Relaxed point defects in KMg2V4Si8O24 (P2/m)

Each is one defect in a periodic cell, named by the atoms that it adds and removes. Nearby atoms may have rearranged, and its site needn't be the most stable one. Unless it was free, the lattice is the bulk crystal's, which may come from another functional.

One O vacancy (K2Mg4O47Si16V8, net moment 1.4 μB), relaxed in r2SCAN:
77
Lattice="5.2877 -9.02 0.0379 -5.2877 -9.02 -0.0379 -3.5869 0 -9.9966" pbc="T T T"
O -2.253 -15.717 -8.347
O -0.896 -13.498 -8.349
O -4.865 -11.324 -8.347
O -2.26 -11.289 -8.313
O 0.423 -11.276 -8.327
O -3.605 -9.02 -8.32
O 1.803 -9.02 -8.258
O -2.26 -6.751 -8.313
O 0.423 -6.764 -8.327
O -4.865 -6.716 -8.347
O -0.896 -4.542 -8.349
O -2.253 -2.323 -8.347
Si -3.546 -16.519 -7.762
Si -6.206 -12.048 -7.786
Si -6.206 -5.992 -7.786
Si -3.546 -1.521 -7.762
Si -0.914 -11.983 -7.736
Si -3.577 -10.526 -7.746
Si -3.577 -7.514 -7.746
Si -0.914 -6.057 -7.736
O -0.931 -15.015 -6.133
O -3.514 -13.514 -6.077
O -0.919 -11.999 -6.12
O 1.731 -10.582 -6.103
O -3.617 -10.507 -6.12
O -0.855 -9.02 -6.052
O -3.617 -7.533 -6.12
O 1.731 -7.458 -6.103
O -0.919 -6.041 -6.12
O -3.514 -4.526 -6.077
O -0.931 -3.025 -6.133
V -1.81 -16.594 -4.963
Mg -1.794 -13.5 -5.005
V -4.44 -12.195 -5.025
V 0.857 -12.205 -4.985
V -1.773 -10.354 -5.002
Mg 0.868 -9.02 -5.018
V -1.773 -7.686 -5.002
V -4.44 -5.845 -5.025
V 0.857 -5.835 -4.985
Mg -1.794 -4.54 -5.005
V -1.81 -1.446 -4.963
Mg -4.364 -9.02 -4.897
O 2.662 -9.02 -4.065
O -2.672 -14.985 -3.869
O -0.075 -13.532 -3.938
O -2.665 -11.992 -3.888
O -5.318 -10.544 -3.911
O 0.019 -10.541 -3.879
O -2.665 -9.02 -3.919
O -5.318 -7.496 -3.911
O 0.019 -7.499 -3.879
O -2.665 -6.048 -3.888
O -0.075 -4.508 -3.938
O -2.672 -3.055 -3.869
Si -2.673 -11.977 -2.27
Si -0.011 -10.529 -2.256
Si -0.011 -7.511 -2.256
Si -2.673 -6.063 -2.27
Si -0.051 -16.524 -2.243
Si 2.607 -12.058 -2.216
Si 2.607 -5.982 -2.216
Si -0.051 -1.516 -2.243
O -1.339 -15.71 -1.675
O -2.697 -13.489 -1.65
O -4.017 -11.271 -1.692
O -1.332 -11.286 -1.681
O -5.397 -9.02 -1.737
O 0.017 -9.02 -1.692
O -4.017 -6.769 -1.692
O -1.332 -6.754 -1.681
O -2.697 -4.551 -1.65
O -1.339 -2.33 -1.675
O 1.271 -11.333 -1.648
O 1.271 -6.707 -1.648
K -0.004 -13.519 -0.006
K -0.004 -4.521 -0.006
